Relaxed structures from a DFT study of interstitial O near the interface of amorphous SiO2 on amorphous InGaZnO4

They can include metastable forms and reference structures, such as a clean host or a free molecule. Learned potentials proposed many of the starting structures, and made any amorphous part.

A periodic cell (Ga20In20O151Si35Zn20), relaxed in r2SCAN:
246
Lattice="11 0 0 0 11 0 0 0 26.3236" pbc="T T T"
O 6.906 4.54 0.015
O 4.749 10.291 0.03
Si 9.312 10.083 0.105
O 7.622 9.977 0.169
O 9.767 0.552 0.444
O 6.73 1.889 0.387
O 4.648 3.773 0.547
Zn 0.491 5.76 0.545
O 1.565 7.471 0.524
Zn 8.869 2.165 0.604
Ga 6.268 0.159 0.702
O 2.2 2.497 0.709
O 2.096 10.414 0.796
In 5.451 5.791 0.987
O 9.593 6.009 0.976
O 6.699 7.456 1.151
O 9.999 9.039 1.169
In 8.685 7.532 1.925
Ga 0.922 8.736 1.878
Zn 3.056 3.88 1.972
In 1.888 1.013 2.173
O 9.065 3.265 2.179
O 1.107 4.738 2.166
O 6.006 10.766 2.457
O 4.379 5.368 2.733
Zn 4.585 9.37 2.696
O 2.715 8.453 2.845
Ga 10.704 3.661 2.885
O 5.994 2.813 3.044
O 10.944 7.519 3.078
O 0.736 10.256 3.118
O 0.419 2.022 3.277
O 3.486 10.941 3.309
Zn 7.856 2.401 3.363
O 3.117 2.546 3.452
Zn 3.719 6.971 3.736
O 8.146 8.482 3.692
Zn 0.858 5.969 3.812
Zn 7.341 10.196 3.778
Ga 5.665 4.439 3.872
O 7.099 5.599 3.925
In 4.987 1.244 3.966
O 8.508 0.716 4.097
Ga 2.238 9.853 4.149
O 5.16 8.222 4.267
In 10.591 0.592 4.542
O 10.453 4.65 4.485
In 9.933 8.154 4.816
O 2.403 6.229 4.93
Zn 6.844 7.336 4.912
Ga 2.539 2.223 5.189
O 6.111 10.882 5.218
O 1.711 0.577 5.38
O 6.952 3.225 5.447
In 8.436 4.812 5.428
O 4.758 4.695 5.473
O 2.651 9.06 5.722
O 10.442 9.901 5.733
O 9.189 2.549 5.807
O 4.239 1.894 5.919
O 8.606 6.891 5.895
Zn 4.981 9.287 5.975
In 7.61 1.162 6.197
Ga 3.157 5.08 6.25
O 0.189 7.08 6.156
O 10.516 2.036 6.26
O 1.953 3.629 6.285
Zn 0.047 3.992 6.376
Ga 1.884 7.596 6.546
Ga 5.594 3.594 6.781
O 6.21 7.951 6.945
O 9.522 4.83 7.348
In 1.993 10.557 7.257
O 2.976 6.425 7.461
Ga 9.956 6.707 7.523
O 8.065 10.591 7.49
O 6.134 1.872 7.629
Zn 9.964 9.962 7.621
O 4.252 10.179 7.57
Ga 4.506 1 7.694
O 6.653 4.938 7.684
Ga 7.478 8.882 7.894
O 4.056 3.964 7.964
O 2.746 1.321 8.222
O 1.601 8.699 8.21
O 9.196 8.232 8.277
O 0.29 0.081 8.418
Zn 10.387 1.771 8.398
Zn 5.708 6.617 8.402
O 8.54 2.243 8.483
Ga 2.45 3.103 8.492
Ga 7.988 4.024 8.638
O 0.614 3.35 8.759
O 0.331 6.274 8.82
Ga 6.89 1.447 9.387
In 2.288 7.002 9.424
O 4.367 7.636 9.491
O 6.831 9.073 9.62
O 5.059 0.723 9.683
Ga 10.779 4.76 9.658
In 4.756 9.624 9.743
O 6.658 3.279 9.941
Zn 4.889 4.125 9.9
O 8.945 4.934 9.954
Zn 0.929 9.664 9.964
O 3.172 3.064 10.287
O 6.249 6.06 10.454
O 3.448 5.595 10.605
O 2.847 10.14 10.732
O 10.322 10.336 10.824
O 7.69 0.673 10.859
In 8.378 9.596 10.906
In 3.165 1.142 10.979
O 1.39 8.035 11.114
Ga 7.913 5.847 11.243
O 0.53 4.996 11.335
Ga 4.758 6.742 11.338
O 9.765 2.523 11.411
Zn 2.355 4.287 11.548
O 8.944 7.316 11.663
Ga 10.576 0.902 11.801
In 7.732 2.65 11.813
O 1.275 1.609 11.947
O 4.753 8.509 12.047
O 5.702 2.509 12.357
In 0.149 6.918 12.362
Zn 10.553 3.847 12.603
O 7.61 4.638 12.601
In 2.692 8.952 12.733
O 7.573 9.473 12.831
O 3.598 1.108 13.065
O 4.566 5.722 13.089
O 9.922 0.063 13.382
O 2.187 6.877 13.406
Si 5.103 1.536 13.545
O 2.445 4.177 13.477
Ga 5.754 9.2 13.531
O 10.221 5.511 13.641
Zn 8.509 7.899 13.564
O 5.926 0.133 13.658
Zn 7.907 0.211 13.689
O 10.404 8.405 13.689
O 1.365 10.187 13.759
In 5.955 4.22 13.907
Si 3.112 5.631 13.909
In 1.886 2.032 13.98
O 8.206 2.101 14.005
O 10.845 2.695 14.136
Si 10.828 9.904 14.132
O 6.634 7.753 14.402
O 4.073 9.218 14.512
O 5.096 2.532 14.792
Si 9.453 2.553 14.969
Si 9.749 5.458 15.187
O 8.648 6.656 15.414
O 9.073 4.033 15.528
O 6.354 5.3 15.548
O 3.421 5.658 15.497
Si 6.993 6.734 15.629
O 10.353 10.043 15.69
O 2.104 2.026 15.959
O 0.033 5.683 16.127
Si 4.047 9.694 16.08
O 9.707 1.557 16.212
O 5.374 10.593 16.278
O 2.734 10.522 16.498
O 7.889 10.761 16.482
Si 9.493 0.015 16.65
Si 3.59 5.122 17.021
O 6.644 7.414 17.049
Si 2.466 1.011 17.127
O 4.396 3.746 17.068
O 4.208 8.461 17.1
Si 6.503 0.186 17.246
O 6.314 1.787 17.389
O 2.09 4.95 17.633
Si 0.574 5.511 17.628
Si 4.963 2.527 17.932
Si 5.252 7.506 17.88
O 3.787 1.417 17.996
O 4.449 6.115 17.98
O 1.265 0.949 18.208
O 9.93 10.761 18.175
O 0.554 6.999 18.276
O 10.588 4.543 18.482
O 6.447 10.543 18.734
Si 10.923 0.712 19.041
O 10.072 2.067 19.289
O 5.726 8.083 19.328
O 5.356 3.08 19.413
O 2.591 8.105 19.601
Si 1.143 7.384 19.716
Si 10.345 3.578 19.756
Si 5.853 9.61 19.904
O 4.326 9.965 20.335
O 3.127 4.019 20.428
O 0.289 0.034 20.453
O 0.153 8.401 20.493
O 1.331 6.031 20.57
O 0.661 3.517 20.682
Si 4.708 3.844 20.662
O 9.117 4.12 20.689
O 5.28 5.352 20.86
Si 3.323 8.818 20.866
Si 1.779 4.58 21.09
Si 0.604 9.725 21.327
O 6.71 9.773 21.258
O 4.051 7.649 21.741
O 2.171 9.565 21.719
O 4.959 3 22.019
Si 5.025 6.399 22.066
Si 8.825 3.955 22.271
O 6.489 6.957 22.416
O 7.54 3.019 22.517
O 1.934 4.723 22.687
O 10.818 9.828 22.713
O 8.907 8.032 22.85
Si 6.741 10.355 22.788
O 6.063 0.823 22.89
Si 6.107 2.425 22.993
O 10.159 3.4 22.994
O 8.544 5.396 23.023
O 8.322 10.599 23.099
Si 7.86 6.873 23.222
O 4.391 5.554 23.327
Si 9.43 9.475 23.412
O 6.088 9.347 23.848
Si 2.946 5.036 23.892
O 5.79 2.904 24.512
Si 10.578 3.422 24.563
O 0.744 2.334 24.819
O 2.991 3.654 24.753
O 2.397 6.301 24.762
O 7.584 6.909 24.831
O 9.698 9.428 24.995
O 2.981 0.889 25.102
O 10.92 4.916 25.143
O 2.845 9.047 25.072
O 9.146 3.159 25.32
Si 2.259 2.344 25.413
In 8.72 5.258 25.628
Si 2.78 7.547 25.729
In 6.201 8.435 25.652
Si 3.149 10.448 25.879
Si 5.959 3.219 26.089
O 4.329 7.269 26.233

A periodic cell (Ga20In20O151Si35Zn20, charge -1, net moment 1 μB), relaxed in r2SCAN:
246
Lattice="11 0 0 0 11 0 0 0 26.3236" pbc="T T T"
Si 9.32 10.087 0.072
O 7.632 9.969 0.164
O 9.738 0.586 0.264
O 6.745 1.914 0.44
O 1.57 7.479 0.52
O 4.68 3.797 0.562
Zn 0.482 5.761 0.617
Ga 6.306 0.176 0.729
Zn 8.958 2.191 0.744
O 2.294 2.486 0.678
O 2.172 10.401 0.77
O 9.587 6.1 0.948
In 5.443 5.809 0.973
O 6.683 7.476 1.165
O 10.014 9.103 1.183
In 8.68 7.608 1.918
Ga 0.948 8.715 1.925
Zn 3.012 3.872 1.976
In 1.987 0.968 2.137
O 1.075 4.716 2.22
O 9.008 3.361 2.251
O 6.059 10.78 2.481
O 0.089 1.722 2.576
O 4.289 5.412 2.695
Zn 4.647 9.359 2.728
O 2.72 8.435 2.851
Ga 10.714 3.591 2.957
O 10.936 7.497 3.079
O 5.966 2.868 3.194
O 0.773 10.22 3.15
O 3.539 10.891 3.325
O 3.129 2.471 3.388
Zn 7.833 2.565 3.515
O 8.156 8.584 3.678
Ga 5.535 4.535 3.819
Zn 3.641 6.982 3.787
O 6.973 5.674 3.946
Zn 0.775 5.93 3.907
Zn 7.421 10.345 3.853
In 4.986 1.233 4.036
O 8.559 0.887 4.222
Ga 2.261 9.849 4.19
O 5.123 8.219 4.283
O 0.658 2.701 4.438
O 10.213 4.749 4.465
In 10.667 0.691 4.602
In 9.954 8.21 4.8
Zn 6.83 7.459 4.877
O 2.389 6.109 4.969
Ga 2.417 2.259 5.142
O 6.16 10.918 5.277
O 1.774 0.492 5.391
In 8.331 5.019 5.45
O 4.751 4.599 5.481
O 7.277 3.185 5.591
O 2.684 8.985 5.727
O 10.488 9.918 5.731
O 4.153 1.911 5.909
O 8.567 7.043 5.906
Zn 5.021 9.336 5.981
Zn 10.829 3.634 6.142
O 0.187 7.072 6.135
Ga 3.157 4.989 6.341
In 7.911 1.244 6.354
O 10.041 1.832 6.37
O 1.882 3.588 6.5
Ga 1.905 7.531 6.54
Ga 5.648 3.551 6.768
O 6.186 7.965 6.968
O 9.475 4.785 7.3
In 1.995 10.502 7.267
O 3.051 6.417 7.475
Ga 10.012 6.649 7.53
O 8.114 10.529 7.528
Ga 4.473 1.017 7.637
O 6.117 1.852 7.593
O 6.638 4.962 7.644
Zn 10 9.887 7.607
O 4.241 10.186 7.573
O 4.064 3.919 7.95
Ga 7.516 8.823 7.899
O 1.586 8.635 8.198
O 2.734 1.272 8.277
O 9.228 8.157 8.316
Zn 10.361 1.698 8.353
Ga 2.367 3.065 8.425
Zn 5.638 6.624 8.369
O 0.304 0.001 8.466
O 8.47 2.237 8.492
Ga 7.981 4.049 8.601
O 0.371 6.163 8.795
O 0.549 3.207 8.9
Ga 6.824 1.481 9.398
In 2.278 6.985 9.424
O 4.345 7.654 9.513
O 6.828 9.067 9.616
O 5.043 0.735 9.69
Ga 10.77 4.681 9.674
In 4.755 9.641 9.715
O 6.617 3.32 9.925
Zn 4.829 4.115 9.861
O 8.935 4.929 9.941
Zn 0.905 9.664 9.965
O 3.12 3.079 10.251
O 6.253 6.101 10.436
O 3.45 5.596 10.611
O 2.837 10.134 10.733
O 7.66 0.712 10.87
In 3.115 1.15 10.914
In 8.353 9.641 10.878
O 10.3 10.343 10.861
O 1.363 8.035 11.103
Ga 7.907 5.867 11.219
Ga 4.761 6.758 11.322
O 9.748 2.546 11.44
O 0.51 5.006 11.35
Zn 2.333 4.285 11.531
O 8.948 7.316 11.668
Ga 10.556 0.92 11.807
In 7.717 2.699 11.788
O 1.254 1.613 11.953
O 4.745 8.515 12.056
O 5.7 2.541 12.356
In 0.122 6.928 12.356
Zn 10.551 3.862 12.627
O 7.597 4.672 12.596
In 2.68 8.963 12.707
O 7.556 9.494 12.809
O 3.587 1.129 13.018
O 4.556 5.74 13.092
O 9.914 0.086 13.404
O 2.172 6.891 13.404
Si 5.082 1.555 13.522
O 2.433 4.189 13.467
Zn 8.494 7.923 13.543
Ga 5.743 9.22 13.521
Zn 7.891 0.247 13.632
O 5.909 0.155 13.652
O 10.216 5.525 13.662
O 10.386 8.418 13.698
O 1.357 10.186 13.759
In 5.938 4.234 13.893
Si 3.098 5.643 13.898
In 1.887 2.041 13.964
O 8.193 2.123 14.007
Si 10.819 9.916 14.135
O 10.841 2.707 14.157
O 6.642 7.781 14.406
O 4.065 9.232 14.509
O 5.056 2.546 14.775
Si 9.441 2.562 14.972
Si 9.736 5.465 15.202
O 8.642 6.664 15.439
O 9.06 4.04 15.541
O 6.338 5.318 15.534
O 3.399 5.658 15.493
Si 6.988 6.748 15.623
O 10.362 10.055 15.702
O 2.1 2.033 15.949
O 0.02 5.677 16.148
Si 4.039 9.704 16.072
O 9.688 1.567 16.222
O 5.369 10.599 16.278
O 2.728 10.533 16.501
O 7.888 10.755 16.494
Si 9.489 0.022 16.651
Si 3.581 5.125 17.014
O 6.629 7.421 17.047
Si 2.461 1.024 17.12
O 4.403 3.759 17.073
O 4.194 8.472 17.096
Si 6.501 0.191 17.241
O 6.312 1.793 17.377
O 2.086 4.936 17.637
Si 0.573 5.504 17.641
Si 4.964 2.532 17.928
Si 5.236 7.516 17.873
O 3.782 1.43 17.991
O 4.43 6.128 17.974
O 1.262 0.966 18.208
O 9.928 10.771 18.179
O 0.568 6.997 18.28
O 10.59 4.546 18.512
O 6.438 10.558 18.733
Si 10.925 0.714 19.045
O 10.076 2.067 19.315
O 5.714 8.094 19.321
O 5.366 3.07 19.413
O 2.604 8.118 19.6
Si 1.165 7.379 19.716
Si 10.35 3.577 19.785
Si 5.855 9.618 19.901
O 4.332 9.978 20.346
O 0.299 0.018 20.447
O 3.135 3.97 20.441
O 1.375 6.018 20.549
O 0.171 8.382 20.504
O 0.668 3.514 20.706
Si 4.721 3.829 20.668
O 9.131 4.116 20.73
O 5.264 5.35 20.842
Si 3.335 8.824 20.871
Si 1.8 4.569 21.096
O 6.726 9.776 21.243
Si 0.612 9.714 21.332
O 4.067 7.652 21.735
O 2.18 9.564 21.725
O 4.997 3.001 22.028
Si 5.037 6.397 22.054
Si 8.845 3.946 22.316
O 6.513 6.936 22.381
O 7.567 2.999 22.547
O 1.953 4.742 22.686
O 10.823 9.815 22.714
O 8.916 8.011 22.825
Si 6.753 10.343 22.782
O 6.078 0.812 22.889
Si 6.13 2.413 23.017
O 10.174 3.402 23.046
O 8.548 5.387 23.06
O 8.335 10.579 23.098
Si 7.86 6.869 23.229
O 4.414 5.559 23.318
Si 9.435 9.446 23.409
O 6.097 9.318 23.818
Si 2.969 5.045 23.892
O 5.812 2.88 24.534
Si 10.605 3.425 24.62
O 3.039 3.652 24.725
O 0.786 2.343 24.823
O 2.419 6.309 24.753
O 7.572 6.925 24.828
O 2.877 9.046 25.044
O 9.692 9.358 24.99
O 3.018 0.882 25.054
O 10.96 4.923 25.18
Si 2.311 2.341 25.392
O 9.188 3.17 25.401
In 8.737 5.271 25.64
Si 2.784 7.556 25.727
In 6.197 8.459 25.658
Si 3.202 10.448 25.845
Si 5.989 3.227 26.111
O 4.334 7.282 26.225
O 6.915 4.567 26.32
O 4.806 10.304 26.315

A periodic cell (Ga20In20O151Si35Zn20), relaxed in r2SCAN:
246
Lattice="11 0 0 0 11 0 0 0 26.3236" pbc="T T T"
O 4.779 10.3 0.009
Si 9.322 10.087 0.091
O 7.633 9.98 0.173
O 9.778 0.559 0.404
O 6.739 1.899 0.415
Zn 0.498 5.772 0.537
O 1.579 7.485 0.491
Zn 8.888 2.168 0.622
O 4.672 3.771 0.561
Ga 6.285 0.164 0.716
O 2.245 2.479 0.683
O 2.136 10.411 0.774
In 5.447 5.802 0.937
O 9.596 6.037 0.947
O 6.684 7.47 1.144
O 10.011 9.051 1.161
Ga 0.943 8.735 1.847
Zn 3.039 3.874 1.95
In 8.677 7.554 1.891
O 1.136 4.727 2.127
In 1.92 1.002 2.151
O 9.051 3.287 2.173
O 6.029 10.769 2.474
O 4.369 5.401 2.697
Zn 4.622 9.37 2.717
O 2.765 8.447 2.821
Ga 10.716 3.652 2.858
O 0.019 7.505 3.043
O 0.394 1.976 3.149
O 0.763 10.241 3.088
O 6.019 2.825 3.172
O 3.497 10.937 3.335
Zn 7.886 2.456 3.418
O 3.117 2.553 3.445
O 8.181 8.495 3.673
Ga 5.616 4.498 3.812
Zn 0.926 5.946 3.791
Zn 3.738 6.989 3.75
Zn 7.388 10.221 3.804
O 7.086 5.587 3.947
In 5.009 1.216 4.003
O 8.516 0.777 4.143
Ga 2.243 9.817 4.123
O 5.187 8.22 4.293
O 10.436 4.742 4.362
In 10.604 0.579 4.515
In 9.988 8.095 4.772
O 2.464 6.18 4.941
Zn 6.875 7.346 4.921
Ga 2.53 2.224 5.174
O 6.161 10.87 5.252
O 1.641 0.622 5.389
In 8.532 4.832 5.355
O 4.805 4.581 5.467
O 10.11 2.626 5.583
O 7.255 3.141 5.627
O 2.632 9.053 5.708
O 10.532 9.82 5.688
O 4.214 1.839 5.909
O 8.627 6.901 5.869
Zn 5.031 9.291 6.002
O 0.218 6.998 6.146
In 7.717 1.122 6.27
O 1.946 3.618 6.303
Ga 3.221 5.031 6.289
O 9.876 1.436 6.465
Ga 1.909 7.556 6.532
Zn 0.06 3.979 6.588
Ga 5.684 3.553 6.781
O 6.221 7.93 6.975
In 1.942 10.525 7.232
O 9.448 4.834 7.357
O 3.043 6.422 7.458
Ga 9.968 6.686 7.515
Zn 9.974 9.896 7.548
O 8.083 10.518 7.542
O 6.109 1.834 7.63
O 4.239 10.151 7.578
Ga 4.474 0.975 7.671
O 6.59 4.946 7.727
O 4.033 3.914 7.925
Ga 7.489 8.829 7.951
O 2.708 1.275 8.201
O 1.586 8.652 8.182
O 9.214 8.179 8.303
Ga 2.405 3.056 8.438
Zn 5.657 6.619 8.413
O 0.265 0.001 8.471
Zn 10.279 1.654 8.512
O 8.469 2.276 8.56
O 0.526 3.296 8.665
Ga 7.94 4.06 8.668
O 0.364 6.178 8.778
Ga 6.809 1.484 9.423
In 2.278 6.985 9.415
O 4.338 7.64 9.519
O 5.002 0.731 9.697
Ga 10.754 4.713 9.665
O 6.812 9.066 9.66
In 4.734 9.627 9.751
Zn 4.814 4.121 9.862
O 6.582 3.312 9.967
O 8.931 4.931 9.982
Zn 0.889 9.653 9.968
O 3.079 3.05 10.243
O 6.268 6.119 10.469
O 3.466 5.569 10.596
O 2.815 10.129 10.744
O 7.632 0.697 10.876
In 8.342 9.645 10.933
O 10.294 10.343 10.875
In 3.122 1.137 10.974
O 1.359 8.016 11.094
O 0.518 4.975 11.326
Ga 7.906 5.863 11.27
Ga 4.759 6.744 11.345
O 9.752 2.512 11.421
Zn 2.347 4.283 11.545
O 8.952 7.317 11.692
In 7.716 2.661 11.826
Ga 10.562 0.898 11.859
O 1.255 1.616 11.971
O 4.737 8.515 12.056
O 5.689 2.517 12.377
In 0.122 6.919 12.359
Zn 10.548 3.839 12.611
O 7.598 4.641 12.618
In 2.675 8.951 12.726
O 7.564 9.486 12.864
O 3.581 1.11 13.056
O 4.553 5.727 13.092
O 9.905 0.062 13.435
O 2.171 6.877 13.395
O 2.436 4.179 13.473
Ga 5.736 9.2 13.539
Si 5.08 1.536 13.552
O 10.223 5.502 13.646
Zn 8.502 7.91 13.579
O 5.905 0.136 13.673
O 10.401 8.399 13.718
Zn 7.884 0.213 13.761
O 1.355 10.184 13.762
In 5.931 4.215 13.912
Si 3.099 5.636 13.907
In 1.887 2.042 13.995
O 8.196 2.109 14.023
O 10.837 2.691 14.144
Si 10.825 9.897 14.16
O 6.614 7.74 14.396
O 4.056 9.213 14.517
O 5.054 2.53 14.8
Si 9.448 2.556 14.983
Si 9.744 5.461 15.19
O 8.635 6.653 15.408
O 9.076 4.036 15.545
O 3.406 5.655 15.496
O 6.342 5.289 15.553
Si 6.979 6.725 15.623
O 10.371 10.038 15.726
O 2.086 2.028 15.975
O 0.025 5.701 16.131
Si 4.035 9.69 16.082
O 9.707 1.559 16.225
O 5.368 10.584 16.277
O 2.726 10.524 16.502
O 7.887 10.768 16.452
Si 9.492 0.017 16.66
Si 3.579 5.12 17.021
O 6.633 7.411 17.042
Si 2.454 1.009 17.137
O 4.383 3.744 17.073
O 4.196 8.46 17.104
Si 6.502 0.183 17.233
O 6.303 1.782 17.378
O 2.079 4.95 17.633
Si 0.568 5.521 17.629
Si 4.956 2.523 17.931
Si 5.244 7.504 17.877
O 3.777 1.416 18.003
O 4.44 6.114 17.977
O 1.251 0.934 18.216
O 9.899 10.772 18.194
O 0.562 7.01 18.277
O 10.577 4.559 18.484
O 6.466 10.535 18.718
Si 10.907 0.716 19.053
O 10.067 2.079 19.293
O 5.727 8.08 19.323
O 5.364 3.073 19.409
O 2.605 8.117 19.596
Si 1.16 7.391 19.714
Si 10.341 3.591 19.756
Si 5.869 9.607 19.892
O 4.346 9.973 20.329
O 3.132 4.003 20.415
O 0.272 0.04 20.465
O 0.171 8.404 20.496
O 1.358 6.036 20.561
O 0.662 3.527 20.674
Si 4.714 3.841 20.655
O 9.118 4.133 20.697
O 5.275 5.354 20.844
Si 3.339 8.831 20.86
Si 1.791 4.578 21.077
O 6.735 9.769 21.238
Si 0.615 9.73 21.33
O 4.064 7.659 21.735
O 2.188 9.586 21.707
O 4.969 3.007 22.018
Si 5.034 6.403 22.051
Si 8.832 3.959 22.279
O 6.504 6.95 22.395
O 7.547 3.026 22.525
O 1.949 4.716 22.673
O 10.841 9.816 22.724
O 8.916 8.03 22.835
Si 6.763 10.356 22.766
O 6.079 0.822 22.861
Si 6.115 2.421 22.989
O 10.168 3.4 22.994
O 8.553 5.398 23.041
O 8.344 10.601 23.08
Si 7.865 6.878 23.218
O 4.405 5.559 23.314
Si 9.442 9.469 23.403
O 6.109 9.347 23.823
Si 2.959 5.04 23.876
O 5.794 2.873 24.517
Si 10.595 3.421 24.563
O 3.017 3.664 24.744
O 2.402 6.311 24.73
O 0.769 2.339 24.803
O 7.584 6.923 24.824
O 2.87 9.058 25.038
O 9.693 9.412 24.988
O 3.006 0.889 25.067
O 10.936 4.918 25.134
O 9.167 3.157 25.328
Si 2.287 2.344 25.39
In 8.733 5.26 25.606
In 6.207 8.455 25.637
Si 2.79 7.558 25.693
Si 3.179 10.454 25.852
Si 5.973 3.215 26.087
O 4.339 7.274 26.19
O 6.91 4.548 26.302

A periodic cell (Ga20In20O151Si35Zn20), relaxed in r2SCAN:
246
Lattice="11 0 0 0 11 0 0 0 26.3236" pbc="T T T"
O 4.759 10.303 0.049
Si 9.318 10.06 0.102
O 7.628 9.968 0.176
O 9.778 0.529 0.438
O 6.707 1.885 0.376
Zn 0.492 5.831 0.523
O 1.555 7.517 0.51
Zn 8.802 2.098 0.557
O 4.631 3.751 0.569
Ga 6.277 0.154 0.73
O 2.125 2.518 0.736
O 2.124 10.434 0.809
In 5.401 5.794 0.95
O 9.579 5.912 1.101
O 6.706 7.423 1.145
O 10.003 9.009 1.164
Ga 0.915 8.756 1.917
Zn 2.972 3.885 1.999
In 8.686 7.528 1.962
O 8.954 3.178 2.133
In 1.99 1.008 2.204
O 1.035 4.804 2.162
O 6.067 10.785 2.49
Ga 10.466 3.94 2.727
O 4.266 5.408 2.681
Zn 4.632 9.377 2.736
O 2.632 8.467 2.873
O 10.933 7.539 3.111
O 0.744 10.386 3.111
O 6 2.86 3.161
O 0.34 2.208 3.31
O 3.207 2.452 3.374
O 3.537 10.885 3.353
Zn 7.853 2.501 3.541
O 8.151 8.542 3.696
Ga 5.531 4.517 3.79
Zn 3.618 6.999 3.758
O 6.966 5.658 3.945
Zn 0.777 5.952 3.941
Zn 7.409 10.296 3.87
In 5.031 1.219 4.014
O 8.584 0.812 4.23
Ga 2.219 9.875 4.193
O 5.102 8.211 4.253
O 0.926 2.998 4.428
O 10.099 4.792 4.36
In 10.642 0.586 4.712
Zn 6.796 7.434 4.883
In 9.92 8.148 4.854
O 2.405 6.114 4.958
Ga 2.534 2.269 5.186
O 6.15 10.887 5.274
O 1.769 0.552 5.383
O 4.756 4.572 5.458
In 8.258 4.998 5.515
O 7.283 3.112 5.559
O 2.676 9.004 5.719
O 10.685 9.788 5.767
O 4.241 1.915 5.926
O 8.532 7.024 5.947
Zn 5.008 9.321 5.982
Zn 10.854 3.663 6.126
O 0.199 6.974 6.127
O 10.087 1.854 6.314
Ga 3.187 5.012 6.341
In 7.923 1.212 6.378
O 1.924 3.607 6.516
Ga 1.899 7.536 6.535
Ga 5.632 3.487 6.745
O 6.173 7.934 6.95
O 9.518 4.742 7.262
O 8.226 10.4 7.337
In 2.015 10.493 7.265
O 3.09 6.448 7.457
O 6.148 1.803 7.617
O 6.693 4.907 7.567
Ga 10.054 6.585 7.564
Zn 10.083 9.78 7.646
O 4.241 10.159 7.588
Ga 4.503 0.979 7.687
Ga 7.551 8.764 7.854
O 4.105 3.927 7.952
O 2.752 1.278 8.237
O 1.557 8.613 8.18
Zn 10.397 1.683 8.329
Zn 5.629 6.599 8.349
O 9.252 8.087 8.336
Ga 2.395 3.069 8.428
O 0.328 10.992 8.447
O 8.498 2.186 8.458
Ga 7.995 4.001 8.594
O 0.417 6.101 8.798
O 0.572 3.176 8.9
Ga 6.826 1.47 9.434
In 2.293 6.98 9.421
O 4.356 7.648 9.512
O 6.868 9.117 9.556
O 5.045 0.723 9.704
Ga 10.794 4.635 9.701
In 4.783 9.623 9.751
O 6.65 3.312 9.913
Zn 4.854 4.112 9.873
O 8.954 4.931 9.895
Zn 0.932 9.671 9.988
O 3.144 3.067 10.246
O 6.259 6.085 10.393
O 3.464 5.585 10.601
O 2.846 10.133 10.733
O 10.311 10.358 10.833
O 7.683 0.704 10.878
In 3.123 1.147 10.941
In 8.376 9.615 10.883
O 1.377 8.028 11.095
Ga 7.918 5.86 11.185
Ga 4.773 6.747 11.316
O 9.764 2.564 11.422
O 0.53 4.995 11.361
Zn 2.358 4.276 11.534
O 8.947 7.317 11.642
Ga 10.564 0.93 11.796
In 7.738 2.691 11.814
O 1.264 1.621 11.954
O 4.768 8.519 12.037
O 5.709 2.535 12.336
In 0.139 6.925 12.355
Zn 10.567 3.862 12.642
O 7.598 4.679 12.569
In 2.695 8.957 12.721
O 7.568 9.485 12.804
O 3.6 1.129 13.03
O 4.57 5.745 13.079
O 9.92 0.087 13.381
O 2.186 6.89 13.395
Si 5.101 1.557 13.517
O 2.453 4.188 13.466
Zn 8.5 7.905 13.538
Ga 5.757 9.219 13.522
O 5.926 0.154 13.643
Zn 7.906 0.236 13.641
O 10.212 5.531 13.653
O 10.389 8.42 13.671
O 1.361 10.187 13.747
In 5.953 4.243 13.893
Si 3.114 5.645 13.895
In 1.897 2.04 13.974
O 8.207 2.124 14
Si 10.821 9.916 14.12
O 10.851 2.702 14.158
O 6.646 7.779 14.402
O 4.077 9.232 14.504
O 5.089 2.552 14.766
Si 9.45 2.563 14.977
Si 9.744 5.473 15.199
O 8.649 6.672 15.432
O 9.071 4.044 15.536
O 6.353 5.321 15.534
O 3.419 5.669 15.486
Si 6.996 6.754 15.627
O 10.349 10.052 15.681
O 2.114 2.042 15.953
O 0.032 5.692 16.134
Si 4.048 9.706 16.072
O 9.692 1.562 16.218
O 5.377 10.603 16.278
O 2.737 10.538 16.489
O 7.888 10.756 16.505
Si 9.491 0.016 16.649
Si 3.591 5.131 17.009
O 6.636 7.429 17.048
Si 2.473 1.026 17.12
O 4.403 3.758 17.054
O 4.199 8.473 17.095
Si 6.501 0.194 17.253
O 6.316 1.797 17.39
O 2.094 4.953 17.628
Si 0.578 5.513 17.631
Si 4.966 2.543 17.926
Si 5.243 7.519 17.875
O 3.791 1.433 17.994
O 4.444 6.125 17.973
O 1.273 0.964 18.202
O 9.947 10.758 18.17
O 0.559 6.998 18.286
O 10.595 4.543 18.487
O 6.43 10.559 18.746
Si 10.933 0.715 19.034
O 10.077 2.066 19.286
O 5.713 8.092 19.328
O 5.351 3.107 19.406
O 2.59 8.102 19.617
Si 1.138 7.387 19.728
Si 10.346 3.575 19.756
Si 5.843 9.616 19.91
O 0.305 0.042 20.448
O 3.125 4.048 20.434
O 4.319 9.969 20.353
O 0.148 8.411 20.495
O 1.313 6.04 20.594
O 0.659 3.518 20.688
Si 4.705 3.861 20.661
O 9.11 4.105 20.685
O 5.289 5.362 20.882
Si 3.319 8.819 20.881
Si 1.771 4.587 21.1
Si 0.602 9.733 21.328
O 6.705 9.767 21.264
O 2.165 9.563 21.734
O 4.048 7.652 21.759
O 4.95 3 22.009
Si 5.021 6.404 22.088
Si 8.813 3.956 22.267
O 7.53 3.02 22.526
O 6.476 6.966 22.468
O 1.923 4.717 22.7
O 10.807 9.845 22.709
O 8.903 8.037 22.836
Si 6.732 10.355 22.793
O 6.052 0.823 22.883
Si 6.093 2.424 22.988
O 10.147 3.411 22.999
O 8.537 5.401 23
O 8.313 10.601 23.113
Si 7.872 6.871 23.23
O 4.378 5.556 23.343
Si 9.424 9.476 23.407
Si 2.926 5.057 23.904
O 6.078 9.355 23.86
O 5.756 2.897 24.506
Si 10.56 3.445 24.568
O 2.375 6.342 24.747
O 0.732 2.364 24.818
O 2.963 3.699 24.802
O 7.634 6.916 24.848
O 9.696 9.406 24.991
O 2.988 0.933 25.135
O 2.849 9.089 25.063
O 10.882 4.949 25.154
O 9.135 3.171 25.333
Si 2.236 2.374 25.439
In 8.703 5.256 25.687
Si 2.769 7.588 25.713
In 6.22 8.436 25.656
Si 3.165 10.477 25.889
Si 5.928 3.211 26.082
O 4.319 7.294 26.214
O 6.861 4.548 26.308
